Relaxed point defects in Mg2PdO4 (P4122)

Each is one defect in a periodic cell, named by the atoms that it adds and removes. Nearby atoms may have rearranged, and its site needn't be the most stable one. Unless it was free, the lattice is the bulk crystal's, which may come from another functional.

One interstitial Pd atom (Mg32O64Pd17, charge +4), relaxed in r2SCAN:
113
Lattice="6.0049 6.0049 -8.45 6.0049 -6.0049 -8.45 -6.0049 6.0049 -8.45" pbc="T T T"
O 4.429 3.126 -21.268
Mg 5.943 4.54 -21.198
O 4.397 5.898 -21.214
O 7.439 3.115 -21.096
Mg 4.492 7.506 -20.093
Pd 7.385 2.989 -19.09
O 6.03 4.432 -19.147
O 2.838 4.514 -19.124
O 6.086 1.504 -18.956
Pd 1.519 9.008 -18.989
O 2.869 1.595 -18.884
O 8.858 1.559 -18.928
O 2.907 7.515 -18.883
Mg 4.487 4.482 -17.986
O 7.528 2.923 -17.07
O 1.441 3.058 -16.959
O 1.57 8.872 -16.991
O 1.582 0.157 -16.928
O 4.432 0.162 -16.862
O 7.581 0.162 -16.941
O 10.43 0.158 -16.877
Pd 3.024 1.519 -16.86
Mg 6.006 1.505 -16.901
Pd 8.988 1.52 -16.942
O 1.435 5.997 -16.891
Pd 3.028 7.456 -16.882
O 4.428 6.054 -16.793
O 4.484 2.923 -16.732
Mg 1.489 10.513 -15.853
Mg 7.525 4.482 -15.818
Mg 1.986 4.55 -15.636
O -0.129 1.568 -14.866
O 3.155 1.559 -14.874
O 9.143 1.596 -14.919
O -0.016 4.496 -14.888
O 3.144 7.473 -14.878
O -0.144 7.553 -14.87
Mg 4.537 0.008 -14.787
Mg 10.521 0.01 -14.813
O 5.926 1.505 -14.847
Pd -1.474 3.018 -14.791
O -0.172 10.462 -14.805
O 9.104 -1.519 -14.689
Pd 4.628 2.989 -14.712
O 5.981 4.433 -14.657
Mg 4.665 6.021 -14.689
Mg -1.489 6.071 -14.712
O 3.376 4.51 -14.499
Mg 1.5 1.526 -13.746
Mg 7.522 1.519 -13.72
Mg 1.486 7.487 -13.747
O 4.454 -2.866 -12.804
Pd 2.922 -1.487 -12.782
Mg 5.972 -1.454 -12.78
O -1.473 3.13 -12.819
Pd 8.974 -1.475 -12.691
O 1.475 -0.129 -12.741
O 4.412 -0.148 -12.724
O 4.574 3.116 -12.707
Pd -2.967 4.53 -12.662
O -1.497 5.875 -12.713
O 7.503 -0.131 -12.641
Pd 3.085 4.518 -12.571
Mg 6.068 4.541 -12.606
Mg 0.035 4.552 -12.572
O 1.597 5.858 -12.627
O 4.531 5.877 -12.614
O 7.481 -2.876 -12.534
O 1.553 3.139 -12.549
O 7.583 3.126 -12.536
Mg 4.519 1.483 -11.606
Mg -1.515 7.525 -11.633
O 2.631 -1.495 -10.854
Mg 1.341 0.016 -10.664
O -3.097 4.485 -10.665
Pd 7.482 -2.988 -10.561
Mg 7.495 0.066 -10.642
Pd 1.481 2.981 -10.551
O 2.863 4.462 -10.596
Mg 1.471 6.013 -10.565
O 6.136 -4.438 -10.488
O 6.025 -1.51 -10.465
O 2.861 1.468 -10.475
O 6.15 1.548 -10.485
O 0.083 1.556 -10.51
O 0.141 4.449 -10.535
O 6.18 4.458 -10.549
Mg -4.514 6.015 -10.541
Mg 4.023 -1.455 -9.72
Mg -1.518 4.491 -9.486
Mg 4.518 4.509 -9.501
O 1.578 0.049 -8.56
O 1.544 2.807 -8.555
Mg 6.006 -4.599 -8.452
Pd 6.006 -1.469 -8.451
O 4.571 -0.008 -8.465
Mg 0.001 1.377 -8.452
Pd 2.978 1.451 -8.471
Mg 6.005 1.56 -8.453
O 4.567 -2.947 -8.394
O 4.436 2.868 -8.364
O -1.543 2.808 -8.348
Mg 1.52 4.49 -7.417
O 3.099 1.511 -6.472
O -0.082 1.556 -6.393
Pd -1.481 2.98 -6.352
Pd 4.488 3.004 -6.366
O -0.138 4.448 -6.366
O -2.861 4.463 -6.307
O 3.169 -1.49 -6.23
Mg 1.515 1.501 -5.261
O 1.61 -0.106 -4.14
Mg -1.498 1.525 -3.157

One interstitial Pd atom (Mg32O64Pd17, charge +2), loosely relaxed in r2SCAN:
113
Lattice="6.0049 6.0049 -8.45 6.0049 -6.0049 -8.45 -6.0049 6.0049 -8.45" pbc="T T T"
Mg 4.523 6.01 -23.247
O 4.49 3.133 -21.242
Mg 6.038 4.55 -21.225
O 4.463 5.886 -21.183
O 7.55 3.103 -21.089
Pd 3.013 4.529 -21.124
O 6.207 4.489 -19.212
Pd 7.497 3.007 -19.096
O 2.923 4.493 -19.081
Pd 1.528 2.995 -19.019
O 2.904 1.514 -18.909
O 8.856 1.511 -18.904
O 6.102 1.59 -18.946
O 2.906 7.547 -18.922
Mg 4.678 4.485 -18.147
O 1.566 2.947 -16.998
O 7.607 3.02 -17.045
O 1.547 6.09 -16.984
O 1.566 8.895 -17.007
O 1.578 0.128 -16.939
O 4.484 0.137 -16.864
O 7.516 0.125 -16.942
O 10.427 0.122 -16.862
Pd 3.025 1.477 -16.895
Mg 6.005 1.514 -16.902
Pd 8.979 1.469 -16.906
Pd 0.004 4.525 -16.896
Mg 0.006 7.516 -16.9
Pd 3.016 7.494 -16.91
O 4.391 3.033 -16.759
O 4.341 5.952 -16.814
Mg 2.682 4.573 -16.424
Mg 7.338 4.479 -15.663
O 3.152 1.518 -14.898
O 9.101 1.509 -14.891
O -0.151 1.561 -14.86
O 5.905 1.592 -14.859
O -0.197 4.468 -14.892
O 3.137 7.524 -14.903
O -0.13 7.562 -14.854
Mg 4.583 0.006 -14.804
Pd -1.492 9.017 -14.795
O -0.135 10.47 -14.797
O 3.178 -1.532 -14.729
O 9.12 -1.521 -14.668
Pd 4.514 3.012 -14.709
Mg -1.502 6.066 -14.73
O 3.152 4.492 -14.581
O 5.808 4.491 -14.595
Mg 4.538 6.048 -14.642
Mg 1.505 1.559 -13.796
Mg 1.506 7.458 -13.765
Mg 7.496 1.495 -13.715
O 4.504 -2.879 -12.795
O 4.482 -0.125 -12.752
O -1.522 3.139 -12.8
Pd 3.025 -1.478 -12.746
Mg 5.999 -1.468 -12.684
O 1.576 -0.103 -12.749
O 4.466 3.106 -12.716
Mg 0.007 4.536 -12.67
O -1.537 5.871 -12.73
O 7.528 -2.868 -12.552
O 7.543 -0.134 -12.619
O 1.504 3.126 -12.559
O 7.521 3.134 -12.56
Pd 2.982 4.529 -12.61
Mg 5.975 4.553 -12.579
O 1.525 5.879 -12.601
O 4.43 5.904 -12.607
Mg -1.491 1.517 -11.644
Mg 4.505 1.455 -11.591
Mg -1.495 7.5 -11.636
O 2.856 -1.52 -10.775
Mg 1.472 0.04 -10.713
O -3.114 4.488 -10.683
Mg 7.511 0.066 -10.62
Pd 1.456 2.986 -10.55
Pd 7.499 3.014 -10.557
O 0.099 4.435 -10.603
O 2.831 4.47 -10.627
O 6.141 4.467 -10.554
O 6.153 -4.44 -10.492
O 6.2 -1.529 -10.454
O 0.105 1.498 -10.496
O 2.876 1.515 -10.453
O 6.138 1.559 -10.497
Mg 1.421 6.007 -10.548
Mg -1.51 4.496 -9.495
Mg 4.481 4.504 -9.512
Mg 3.336 -1.437 -8.939
O 1.5 2.845 -8.556
Mg 6 -4.571 -8.452
O 1.678 -0.062 -8.547
Mg 0 1.382 -8.453
O 4.423 -3.075 -8.353
O 4.48 0.07 -8.367
Pd 2.999 1.482 -8.446
O -1.485 2.857 -8.348
O 4.445 2.886 -8.346
Mg -4.479 4.507 -7.39
Mg 1.512 4.491 -7.409
O -0.099 1.501 -6.41
O 3.105 1.536 -6.434
Pd -1.45 2.99 -6.355
Pd 4.473 -3.014 -6.334
O 3.081 -1.514 -6.268
O -0.095 4.441 -6.301
Mg 1.496 1.516 -5.261
Pd 2.992 -1.474 -4.226
O 1.544 -0.116 -4.168
Mg -1.508 1.561 -3.107
Mg 1.481 0.008 -2.104

One interstitial Pd atom (Mg32O64Pd17, charge +3, atomic moments summing to 1 μB), loosely relaxed in r2SCAN:
113
Lattice="6.0049 6.0049 -8.45 6.0049 -6.0049 -8.45 -6.0049 6.0049 -8.45" pbc="T T T"
Mg 4.525 6.015 -23.245
O 4.49 3.133 -21.249
Mg 6.038 4.548 -21.231
O 4.46 5.885 -21.185
O 7.551 3.103 -21.091
Pd 3.014 4.526 -21.13
O 6.211 4.489 -19.217
Pd 7.502 3.011 -19.101
O 2.915 4.495 -19.094
Pd 1.523 3 -19.03
O 2.897 1.528 -18.906
O 8.864 1.519 -18.901
O 6.106 1.597 -18.94
O 2.901 7.537 -18.909
Mg 4.672 4.482 -18.166
O 1.526 2.997 -17.005
O 7.629 3.04 -17.046
O 1.507 6.041 -16.998
O 1.568 8.886 -17.002
O 1.584 0.133 -16.938
O 10.427 0.132 -16.865
O 4.472 0.168 -16.878
O 7.538 0.165 -16.926
Pd 3.018 1.488 -16.895
Mg 6.006 1.55 -16.902
Pd 8.992 1.486 -16.907
Pd 0.002 4.525 -16.9
Pd 3.006 7.479 -16.904
O 4.379 3.043 -16.758
O 4.329 5.943 -16.812
Mg 2.711 4.57 -16.415
Mg 7.341 4.48 -15.64
O 3.147 1.521 -14.901
O 9.113 1.527 -14.896
O -0.146 1.569 -14.862
O 5.905 1.599 -14.864
O -0.181 4.473 -14.885
O 3.128 7.512 -14.901
O -0.131 7.561 -14.858
Mg 4.58 0.014 -14.807
O -0.14 10.469 -14.804
O 9.124 -1.519 -14.674
Pd 4.51 3.012 -14.703
Mg -1.498 6.068 -14.711
O 3.145 4.489 -14.568
O 5.802 4.489 -14.588
Mg 4.536 6.044 -14.625
Mg 1.504 1.564 -13.788
Mg 1.498 7.453 -13.756
Mg 7.5 1.5 -13.721
O 4.509 -2.879 -12.817
Pd 3.028 -1.479 -12.757
O 1.58 -0.107 -12.759
O 4.486 -0.129 -12.765
O -1.521 3.133 -12.793
Mg 6.003 -1.469 -12.718
O 4.463 3.104 -12.712
O -1.535 5.868 -12.716
O 7.528 -2.873 -12.56
O 7.541 -0.138 -12.637
O 7.522 3.133 -12.554
Mg 0.004 4.536 -12.636
Pd 2.98 4.526 -12.597
Mg 5.974 4.549 -12.572
O 1.523 5.876 -12.588
O 4.427 5.899 -12.596
O 1.498 3.126 -12.538
Mg 4.51 1.448 -11.598
Mg -1.492 1.51 -11.637
Mg -1.495 7.506 -11.632
O 2.862 -1.518 -10.787
Mg 1.472 0.039 -10.729
O -3.118 4.486 -10.679
Mg 7.504 0.064 -10.642
Pd 7.499 3.012 -10.554
O 0.108 4.435 -10.563
O 2.827 4.469 -10.613
O 6.152 -4.435 -10.491
O 6.187 -1.53 -10.466
O 0.108 1.493 -10.49
O 2.879 1.506 -10.453
O 6.137 1.556 -10.495
Pd 1.459 2.978 -10.538
O 6.147 4.465 -10.549
Mg 1.426 6.017 -10.545
Mg -1.525 4.494 -9.492
Mg 4.485 4.507 -9.515
Mg 3.3 -1.435 -8.941
Mg 6.004 -4.579 -8.452
O 1.681 -0.064 -8.544
Mg 0 1.344 -8.453
Pd 3.003 1.473 -8.451
Mg 6.006 1.518 -8.451
O 1.519 2.809 -8.539
O 4.504 0.033 -8.355
O -1.515 2.812 -8.365
O 4.439 2.881 -8.351
O 4.477 -3.011 -8.347
Mg -4.483 4.507 -7.388
Mg 1.527 4.493 -7.412
O -0.105 1.493 -6.415
O 3.105 1.532 -6.445
Pd -1.457 2.979 -6.366
Pd 4.483 -3.006 -6.323
O 3.091 -1.511 -6.258
Pd 4.512 3.011 -6.349
O -0.105 4.436 -6.341
O -2.824 4.47 -6.291
Mg 1.495 1.509 -5.267
Pd 2.993 -1.478 -4.222
O 1.547 -0.12 -4.168
Mg -1.503 1.565 -3.116
Mg 1.481 0.01 -2.108

One interstitial Pd atom (Mg32O64Pd17, charge +1, atomic moments summing to 0.9 μB), loosely relaxed in r2SCAN:
113
Lattice="6.0049 6.0049 -8.45 6.0049 -6.0049 -8.45 -6.0049 6.0049 -8.45" pbc="T T T"
Mg 4.523 6.009 -23.255
O 4.492 3.134 -21.241
Mg 6.037 4.553 -21.222
O 4.464 5.887 -21.189
O 7.547 3.106 -21.088
Pd 3.014 4.529 -21.128
O 6.202 4.491 -19.208
Pd 7.495 3.009 -19.093
O 2.93 4.489 -19.087
Pd 1.534 2.988 -19.03
O 2.912 1.5 -18.91
O 8.854 1.514 -18.91
O 6.102 1.593 -18.95
O 2.897 7.542 -18.931
Mg 4.676 4.484 -18.133
O 1.578 2.928 -17.01
O 7.603 3.018 -17.046
O 1.539 6.093 -16.983
O 1.554 8.896 -17.009
O 1.573 0.126 -16.937
O 4.511 0.119 -16.855
O 7.496 0.114 -16.95
O 10.437 0.123 -16.865
Pd 3.03 1.47 -16.897
Mg 6.006 1.5 -16.903
Pd 8.977 1.465 -16.905
Pd 0.003 4.528 -16.899
Mg 0.003 7.505 -16.901
Pd 3.017 7.497 -16.915
O 4.401 3.025 -16.757
O 4.344 5.948 -16.812
Mg 2.651 4.571 -16.419
Mg 7.338 4.48 -15.673
O 3.155 1.518 -14.893
O 9.096 1.499 -14.892
O -0.151 1.557 -14.855
O 5.908 1.595 -14.856
O 3.143 7.532 -14.904
Mg 4.589 0.004 -14.805
O -0.204 4.459 -14.838
O -0.126 7.561 -14.849
Pd -1.49 9.015 -14.795
O -0.131 10.47 -14.794
O 3.177 -1.529 -14.724
O 9.119 -1.522 -14.675
Pd 4.515 3.011 -14.71
Mg -1.497 6.058 -14.734
Mg 4.539 6.051 -14.653
O 3.154 4.493 -14.585
O 5.812 4.492 -14.596
Mg 1.507 1.56 -13.799
Mg 1.515 7.462 -13.769
Mg 7.5 1.495 -13.716
O 4.496 -2.879 -12.785
O -1.529 3.135 -12.79
Pd 3.023 -1.475 -12.741
Mg 5.999 -1.468 -12.658
O 1.574 -0.099 -12.743
O 4.477 -0.12 -12.748
O 4.467 3.107 -12.715
Mg 0.008 4.536 -12.696
O -1.543 5.875 -12.728
O 7.536 -2.871 -12.564
O 7.55 -0.129 -12.624
O 1.512 3.126 -12.569
O 7.519 3.134 -12.562
Pd 2.984 4.53 -12.613
Mg 5.975 4.555 -12.581
O 1.53 5.885 -12.605
O 4.432 5.907 -12.612
Mg -1.499 1.514 -11.643
Mg 4.494 1.458 -11.585
Mg -1.496 7.501 -11.637
O 2.853 -1.515 -10.77
Mg 1.47 0.045 -10.701
O -3.113 4.484 -10.677
Mg 7.505 0.055 -10.618
Pd 1.445 2.994 -10.555
Pd 7.496 3.011 -10.557
O 0.092 4.443 -10.632
O 2.83 4.473 -10.63
O 6.137 4.466 -10.558
O 6.156 -4.446 -10.499
O 6.21 -1.543 -10.513
O 0.099 1.501 -10.501
O 2.866 1.525 -10.451
O 6.133 1.556 -10.503
Mg 1.417 6.006 -10.548
Mg -1.491 4.496 -9.492
Mg 4.479 4.504 -9.508
Mg 3.362 -1.436 -8.938
O 1.455 2.877 -8.567
Mg 6.003 -4.555 -8.452
O 1.669 -0.062 -8.544
Mg 0.001 1.399 -8.453
O 4.478 0.079 -8.369
Pd 2.994 1.489 -8.44
O 4.42 -3.085 -8.343
O -1.449 2.881 -8.337
O 4.455 2.89 -8.343
Mg -4.478 4.505 -7.394
Mg 1.494 4.494 -7.412
O -0.095 1.502 -6.403
O 3.111 1.534 -6.424
Pd 4.47 -3.019 -6.323
O 3.076 -1.517 -6.264
Pd -1.441 2.996 -6.349
O -0.089 4.445 -6.271
Mg 1.503 1.513 -5.262
Pd 2.992 -1.475 -4.223
O 1.543 -0.117 -4.164
Mg -1.507 1.561 -3.105
Mg 1.482 0.005 -2.098

O in place of one Mg atom (Mg31O65Pd16, charge +2, atomic moments summing to 1.8 μB), loosely relaxed in r2SCAN:
112
Lattice="6.0049 6.0049 -8.45 6.0049 -6.0049 -8.45 -6.0049 6.0049 -8.45" pbc="T T T"
O 5.874 4.472 -23.117
Mg 4.568 6.015 -23.112
O 4.461 3.129 -21.208
Mg 5.997 4.526 -21.057
O 4.46 5.888 -21.094
O 7.527 3.113 -20.979
O 2.84 4.468 -19.128
Pd 7.505 2.982 -18.991
O 6.132 4.423 -18.993
O 2.839 1.515 -18.912
O 6.146 1.522 -18.94
O 8.94 1.528 -18.89
O 2.871 7.542 -18.909
Mg 4.46 4.495 -17.957
O 1.599 2.997 -17.083
O 1.244 0.112 -16.967
O 7.586 2.799 -16.973
O 1.539 6.139 -16.96
O 1.519 8.909 -17.032
O 4.344 0.102 -16.855
O 7.666 0.101 -16.946
Mg 6.005 1.375 -16.901
Pd 2.925 1.52 -16.911
Pd 9.084 1.517 -16.89
O 4.438 6.126 -16.873
Pd 2.994 7.493 -16.91
O 10.771 0.112 -16.834
O 4.425 2.8 -16.828
Mg 1.491 4.537 -15.834
Mg 1.45 10.394 -15.754
O 3.07 1.528 -14.911
O 5.864 1.522 -14.861
O 9.172 1.517 -14.889
O 3.114 7.535 -14.905
Mg 4.499 -0.004 -14.796
Pd -1.445 3.012 -14.771
Pd 4.504 2.982 -14.81
O 5.878 4.423 -14.807
Mg -1.448 6.029 -14.776
Mg 4.536 6.001 -14.819
O -0.111 7.58 -14.826
Pd -1.485 9.019 -14.763
O 3.09 -1.515 -14.68
O 9.147 -1.488 -14.683
O -0.107 4.472 -14.704
O 3.121 4.473 -14.689
O -0.173 1.588 -14.549
Mg 7.5 1.508 -13.758
Mg 1.508 7.507 -13.722
Mg 1.57 1.512 -13.625
O 4.472 -2.858 -12.814
O 4.485 3.113 -12.821
O -1.518 3.157 -12.758
O 4.472 5.872 -12.766
Pd 2.99 -1.479 -12.668
Pd 9 -1.459 -12.676
Mg 5.99 -1.433 -12.71
O 4.424 -0.106 -12.741
Pd -2.994 4.545 -12.675
Pd 3.016 4.525 -12.682
Mg 6.014 4.526 -12.744
O -1.547 5.903 -12.71
O 7.525 -2.848 -12.593
O 1.534 -0.133 -12.584
O 7.553 -0.101 -12.641
O 7.55 3.128 -12.594
Mg 0.017 4.572 -12.641
O 1.583 5.899 -12.611
O 1.535 3.146 -12.537
Mg 4.436 7.517 -11.726
Mg -1.496 1.532 -11.586
Mg 4.498 1.502 -11.629
Mg -1.495 7.513 -11.594
O 2.885 -1.533 -10.661
O -3.14 4.515 -10.669
O 2.916 4.49 -10.67
O 6.137 4.472 -10.684
Pd 7.452 -2.995 -10.581
O 6.114 -1.533 -10.646
Mg 7.453 0.023 -10.575
Pd 7.49 3.014 -10.589
O 0.141 4.474 -10.579
Mg 1.506 6.001 -10.555
Mg 1.47 -0.004 -10.532
O 0.14 1.564 -10.506
O 6.116 1.575 -10.525
Pd 1.5 3.013 -10.542
O 2.891 1.53 -10.446
Mg 4.556 4.389 -9.597
Mg 4.515 -1.468 -9.517
Mg -1.508 4.489 -9.519
O 6.004 -5.07 -8.451
O 1.568 0.121 -8.479
Mg 0 1.464 -8.45
Mg 6.005 1.474 -8.451
O 1.533 2.878 -8.543
O 4.467 0.134 -8.392
Pd 3.012 1.49 -8.441
O -1.533 2.878 -8.358
O 4.406 -3.009 -8.269
O 4.486 2.905 -8.32
Mg 1.544 -1.51 -7.394
Mg 1.509 4.489 -7.382
O 3.134 1.538 -6.442
O -0.139 1.563 -6.395
Pd -1.497 3.013 -6.359
O -0.14 4.475 -6.321
O 3.166 -1.536 -6.224
Mg 1.496 1.532 -5.315
O 1.546 -0.118 -4.258
O 0.174 1.587 -2.354
Mg 1.438 0.009 -2.239

O in place of one Mg atom (Mg31O65Pd16, charge -2), loosely relaxed in r2SCAN:
112
Lattice="6.0049 6.0049 -8.45 6.0049 -6.0049 -8.45 -6.0049 6.0049 -8.45" pbc="T T T"
Mg 4.587 6.012 -23.178
O 4.506 3.12 -21.23
Mg 6.055 4.568 -21.129
O 4.409 5.818 -21.148
O 7.547 3.079 -20.991
O 2.878 4.454 -19.118
Pd 7.497 2.987 -18.99
O 6.132 4.438 -19.03
O 2.93 7.534 -18.952
O 2.882 1.511 -18.936
O 6.127 1.537 -18.942
O 8.904 1.506 -18.896
Mg 4.496 4.493 -17.961
O 1.558 0.114 -16.954
O 1.538 2.875 -17.019
O 7.546 2.867 -16.983
O 1.568 6.108 -16.963
O 1.545 8.892 -17.012
O 7.577 0.11 -16.935
Mg 6.015 1.442 -16.874
Pd 3.026 1.472 -16.892
Pd 9.031 1.471 -16.891
O 4.471 6.116 -16.869
Mg 0.018 7.466 -16.914
Pd 3.023 7.479 -16.93
O 4.472 0.097 -16.84
O 10.503 0.121 -16.814
O 4.505 2.872 -16.802
Mg 1.518 4.463 -15.822
O 3.173 1.538 -14.937
O 9.159 1.537 -14.883
O -0.1 1.762 -14.94
O 3.138 7.515 -14.918
O 5.898 1.533 -14.818
Pd 4.523 2.991 -14.791
O -0.138 4.54 -14.774
Mg -1.474 6.047 -14.786
Mg 4.562 5.998 -14.792
O -0.102 7.565 -14.845
Pd -1.466 9.017 -14.786
O 3.147 -1.565 -14.65
O 9.148 -1.513 -14.681
Mg 4.513 -0.003 -14.748
O 3.136 4.491 -14.681
O 5.903 4.473 -14.741
O -0.102 10.456 -14.74
O 0.136 1.19 -13.672
Mg 7.525 1.501 -13.722
Mg 1.526 7.507 -13.746
O 4.497 3.131 -12.785
O -1.555 3.204 -12.821
Mg 6.017 -1.493 -12.679
Pd 9 -1.513 -12.67
O 4.489 -0.167 -12.687
Mg 0.02 4.548 -12.698
Pd 3.01 4.533 -12.667
Mg 6.002 4.554 -12.686
O -1.548 5.915 -12.724
O 4.497 5.907 -12.743
O 7.503 -2.924 -12.573
Pd 3.04 -1.54 -12.627
O 7.556 -0.138 -12.638
O 7.535 3.138 -12.577
O 1.559 5.908 -12.627
O 1.644 -0.244 -12.539
O 1.562 3.193 -12.527
Mg -1.338 1.525 -11.785
Mg 4.454 1.497 -11.668
Mg -1.494 7.519 -11.609
O -3.115 4.486 -10.667
O 2.901 4.514 -10.656
Pd 7.491 -3.022 -10.57
O 2.907 -1.565 -10.625
O 6.143 -1.551 -10.612
Mg 1.495 0.011 -10.579
Mg 7.488 0.002 -10.582
Pd 1.498 3.028 -10.575
Pd 7.503 2.999 -10.573
O 0.123 4.478 -10.615
O 6.134 4.454 -10.606
Mg 1.47 6.005 -10.565
O 6.127 -4.476 -10.522
O 6.127 1.545 -10.541
O 0.143 1.562 -10.51
O 2.899 1.544 -10.439
Mg 4.531 -1.486 -9.51
Mg -1.496 4.496 -9.516
Mg 4.517 4.508 -9.499
Mg 6.033 -4.547 -8.52
O 1.565 0.125 -8.516
Mg 0.013 1.467 -8.477
O 1.536 2.881 -8.529
O 4.497 -3.119 -8.382
O 4.469 0.131 -8.405
Pd 3.009 1.494 -8.449
O -1.516 2.882 -8.364
O 4.495 2.891 -8.341
Mg 1.484 -1.484 -7.406
Mg -4.462 4.535 -7.355
Mg 1.519 4.491 -7.382
Pd 4.492 -2.908 -6.382
O -0.096 1.531 -6.432
O 3.124 1.546 -6.436
Pd -1.455 2.984 -6.346
O -0.109 4.453 -6.296
O 3.061 -1.422 -6.221
Mg 1.49 1.49 -5.291
O -1.44 3.055 -4.357
Pd 2.987 -1.436 -4.227
O 1.524 -0.095 -4.157
Mg -1.487 1.487 -3.185
Mg 1.478 -0.004 -2.114

O in place of one Mg atom (Mg31O65Pd16, charge +1, atomic moments summing to 0.9 μB), loosely relaxed in r2SCAN:
112
Lattice="6.0049 6.0049 -8.45 6.0049 -6.0049 -8.45 -6.0049 6.0049 -8.45" pbc="T T T"
O 5.875 4.469 -23.115
Mg 4.584 6.036 -23.108
O 4.464 3.128 -21.207
Mg 5.995 4.532 -21.056
O 4.458 5.883 -21.093
O 7.526 3.115 -20.981
O 2.856 4.488 -19.124
Pd 7.508 2.982 -18.99
O 6.135 4.425 -18.992
O 2.842 1.521 -18.911
O 6.146 1.524 -18.942
O 8.937 1.525 -18.896
O 2.875 7.543 -18.91
Mg 4.46 4.495 -17.955
O 1.586 2.981 -17.076
O 1.25 0.102 -16.972
O 7.586 2.801 -16.974
O 1.537 6.136 -16.955
O 1.518 8.91 -17.028
O 4.356 0.096 -16.857
O 7.654 0.096 -16.945
Mg 6.005 1.373 -16.901
Pd 2.921 1.517 -16.91
Pd 9.089 1.517 -16.891
O 4.441 6.126 -16.869
Pd 2.993 7.491 -16.911
O 10.765 0.102 -16.831
O 4.425 2.801 -16.827
Mg 1.479 4.514 -15.845
Mg 1.447 10.404 -15.759
O 3.073 1.526 -14.905
O 5.865 1.523 -14.859
O 9.168 1.523 -14.891
O 3.112 7.536 -14.903
Mg 4.5 -0.005 -14.801
Pd -1.452 3.018 -14.755
Pd 4.502 2.981 -14.812
O 5.876 4.425 -14.808
Mg -1.453 6.023 -14.777
Mg 4.533 6.002 -14.817
O -0.112 7.578 -14.825
Pd -1.484 9.02 -14.762
O 3.088 -1.515 -14.682
O 9.155 -1.483 -14.685
O -0.11 4.478 -14.702
O 3.116 4.473 -14.691
O -0.162 1.582 -14.556
Mg 7.506 1.507 -13.76
Mg 1.505 7.504 -13.721
Mg 1.547 1.516 -13.642
O 4.466 -2.858 -12.815
O 4.485 3.115 -12.82
O 4.47 5.877 -12.766
Pd 2.991 -1.476 -12.667
Pd 8.998 -1.463 -12.669
Mg 5.994 -1.441 -12.705
O 4.428 -0.107 -12.744
O -1.516 3.157 -12.742
Pd -2.992 4.542 -12.683
Pd 3.016 4.529 -12.684
Mg 6.016 4.532 -12.745
O -1.546 5.906 -12.709
O 7.522 -2.848 -12.609
O 1.537 -0.128 -12.584
O 7.552 -0.099 -12.642
O 7.547 3.127 -12.594
Mg 0.012 4.564 -12.646
O 1.579 5.898 -12.607
O 1.541 3.147 -12.535
Mg 4.458 7.522 -11.709
Mg -1.489 1.529 -11.597
Mg 4.501 1.5 -11.631
Mg -1.501 7.513 -11.591
O 2.89 -1.532 -10.66
O -3.148 4.521 -10.667
O 2.918 4.489 -10.669
O 6.136 4.469 -10.686
Pd 7.458 -2.987 -10.596
O 6.115 -1.527 -10.648
Mg 7.459 0.018 -10.573
Pd 7.49 3.014 -10.589
O 0.142 4.476 -10.58
Mg 1.472 -0.003 -10.533
O 0.14 1.561 -10.502
O 6.118 1.573 -10.526
Pd 1.497 3.013 -10.541
Mg 1.506 6 -10.55
O 2.894 1.53 -10.448
Mg 4.559 4.398 -9.593
Mg 4.526 -1.491 -9.506
Mg -1.51 4.491 -9.524
O 6.003 -5.076 -8.452
O 1.565 0.121 -8.482
Mg 0 1.465 -8.45
Mg 6.005 1.469 -8.45
O 1.533 2.879 -8.54
O 4.469 0.132 -8.396
Pd 3.012 1.486 -8.441
O -1.533 2.879 -8.361
O 4.42 -3.025 -8.276
O 4.487 2.905 -8.322
Mg 1.545 -1.51 -7.396
Mg 1.511 4.491 -7.377
O 3.13 1.54 -6.441
O -0.139 1.561 -6.398
Pd -1.497 3.013 -6.359
O -0.141 4.476 -6.32
O 3.15 -1.516 -6.228
Mg 1.49 1.528 -5.304
O 1.548 -0.122 -4.259
O 0.163 1.58 -2.346
Mg 1.423 0.03 -2.243
